Relaxed crystal structures

PtRh2O4 (Fmmm), relaxed in r2SCAN:
{"group": "Fmmm", "cell": {"a": 5.328, "b": 6.136, "c": 10.761}, "sites": [["Pt", "4a", 0, 0, 0], ["Rh", "8f", 0.25, 0.25, 0.25], ["O", "16n", 0.2452, 0, 0.1336]]}

PtRh2O4 (R-3m), relaxed in r2SCAN:
{"group": "R-3m", "cell": {"a": 3.027, "c": 31.206}, "sites": [["Pt", "3a", 0, 0, 0], ["Rh", "6c", 0, 0, 0.4309], ["O", "6c", 0, 0, 0.0638], ["O", "6c", 0, 0, 0.7942]]}

PtRh2O4 (P42/mmc), relaxed in r2SCAN:
{"group": "P4_2/mmc", "cell": {"a": 5.551, "c": 5.547}, "sites": [["Pt", "2e", 0, 0, 0.25], ["Rh", "4k", 0.2487, 0.5, 0.5], ["O", "8n", 0.2519, 0.2519, 0.25]]}

PtRh2O4 (P2/c), relaxed in r2SCAN:
{"group": "P2/c", "cell": {"a": 5.538, "b": 6.338, "c": 5.387, "beta": 103.33}, "sites": [["Pt", "2d", 0.5, 0, 0], ["Rh", "2e", 0, 0.8679, 0.25], ["Rh", "2e", 0, 0.3817, 0.25], ["O", "4g", 0.1699, 0.8715, 0.9551], ["O", "4g", 0.1672, 0.3785, 0.9546]]}

PtRh2O4 (Pmn21), relaxed in r2SCAN:
{"group": "Pmn2_1", "cell": {"a": 3.042, "b": 11.793, "c": 4.51}, "sites": [["Pt", "2a", 0, 0.5001, 0.7], ["Rh", "2a", 0, 0.0966, -0.174], ["Rh", "2a", 0, 0.7143, -0.1833], ["O", "2a", 0, 0.3392, 0.5644], ["O", "2a", 0, 0.2296, 0.0881], ["O", "2a", 0, 0.8442, 0.099], ["O", "2a", 0, 0.9686, 0.5465]]}

PtRh2O4 (I41/amd), relaxed in r2SCAN:
{"group": "I4_1/amd", "origin": 2, "cell": {"a": 6.432, "c": 7.601}, "sites": [["Pt", "4a", 0, 0.75, 0.125], ["Rh", "8d", 0, 0, 0.5], ["O", "16h", 0, 0.4501, 0.2333]]}

PtRh2O4 (P21/c), relaxed in r2SCAN:
{"group": "P2_1/n", "cell": {"a": 3.117, "b": 8.404, "c": 5.94, "beta": 94.37}, "sites": [["Pt", "2a", 0, 0, 0], ["Rh", "4e", 0.7685, 0.1516, 0.4332], ["O", "4e", 0.2397, 0.0133, 0.3192], ["O", "4e", 0.7946, 0.2246, 0.0769]]}

PtRh2O4 (C2/m), relaxed in r2SCAN:
{"group": "C2/m", "cell": {"a": 10.249, "b": 3.012, "c": 5.605, "beta": 109.84}, "sites": [["Pt", "2a", 0, 0, 0], ["Rh", "4i", 0.1288, 0.5, 0.5848], ["O", "4i", 0.143, 0, 0.3493], ["O", "4i", 0.1304, 0, 0.811]]}

PtRh2O4 (P2/m), relaxed in r2SCAN:
{"group": "P2/m", "cell": {"a": 6.183, "b": 3.091, "c": 8.295, "beta": 95.42}, "sites": [["Pt", "2m", 0.1154, 0, 0.1502], ["Rh", "2n", 0.5972, 0.5, 0.1489], ["Rh", "1f", 0, 0.5, 0.5], ["Rh", "1g", 0.5, 0, 0.5], ["O", "2m", 0.7834, 0, 0.0759], ["O", "2m", 0.0247, 0, 0.3609], ["O", "2m", 0.4254, 0, 0.2403], ["O", "2n", 0.6835, 0.5, 0.4336]]}

PtRh2O4 (P2/m), relaxed in r2SCAN:
{"group": "P2/m", "cell": {"a": 10.3, "b": 3.028, "c": 5.536, "beta": 107.96}, "sites": [["Rh", "1b", 0, 0.5, 0], ["Rh", "2n", 0.2794, 0.5, 0.1701], ["Rh", "1d", 0.5, 0, 0], ["Pt", "2m", 0.1539, 0, 0.5821], ["O", "2m", -0.0016, 0, 0.2463], ["O", "2m", 0.2918, 0, 0.4049], ["O", "2m", 0.2911, 0, 0.9258], ["O", "2n", 0.4776, 0.5, 0.2145]]}

PtRh2O4 (Pmmn), relaxed in r2SCAN:
{"group": "Pmmn", "origin": 2, "cell": {"a": 3.01, "b": 9.637, "c": 5.599}, "sites": [["Pt", "2a", 0.25, 0.25, 0.6506], ["Rh", "4e", 0.75, 0.1207, 0.1582], ["O", "4e", 0.25, 0.1104, 0.9155], ["O", "4e", 0.25, 0.1156, 0.3846]]}

PtRh2O4 (P-3m1), relaxed in r2SCAN:
{"group": "P-3m1", "cell": {"a": 3.03, "c": 10.517}, "sites": [["Pt", "1a", 0, 0, 0], ["Rh", "2d", "1/3", "2/3", 0.2894], ["O", "2c", 0, 0, 0.1894], ["O", "2d", "2/3", "1/3", 0.3779]]}

PtRh2O4 (R-3m), relaxed in r2SCAN+rVV10:
{"group": "R-3m", "cell": {"a": 3.015, "c": 30.615}, "sites": [["Pt", "3a", 0, 0, 0], ["Rh", "6c", 0, 0, 0.4327], ["O", "6c", 0, 0, 0.0649], ["O", "6c", 0, 0, 0.7967]]}

PtRh2O4 (P2/m), relaxed in r2SCAN+rVV10:
{"group": "P2/m", "cell": {"a": 6.164, "b": 3.081, "c": 8.266, "beta": 95.62}, "sites": [["Pt", "2m", 0.1146, 0, 0.1498], ["Rh", "2n", 0.5967, 0.5, 0.1493], ["Rh", "1f", 0, 0.5, 0.5], ["Rh", "1g", 0.5, 0, 0.5], ["O", "2m", 0.782, 0, 0.076], ["O", "2m", 0.0239, 0, 0.3604], ["O", "2m", 0.425, 0, 0.2409], ["O", "2n", 0.6833, 0.5, 0.4328]]}

PtRh2O4 (Pm), relaxed in r2SCAN:
{"group": "Pm", "cell": {"a": 6.351, "b": 3.079, "c": 8.151, "beta": 103.56}, "sites": [["Pt", "1a", 0, 0, 0], ["Pt", "1b", 0.1811, 0.5, 0.2752], ["Rh", "1a", 0.2747, 0, 0.6745], ["Rh", "1a", 0.7114, 0, 0.3147], ["Rh", "1b", 0.4975, 0.5, 0.9934], ["Rh", "1b", 0.8008, 0.5, 0.7031], ["O", "1a", 0.2842, 0, 0.9288], ["O", "1a", 0.2911, 0, 0.4373], ["O", "1a", 0.6975, 0, 0.5533], ["O", "1a", 0.7106, 0, 0.0623], ["O", "1b", 0.0791, 0.5, 0.6508], ["O", "1b", 0.4902, 0.5, 0.2401], ["O", "1b", 0.4947, 0.5, 0.7434], ["O", "1b", 0.9096, 0.5, 0.3494]]}
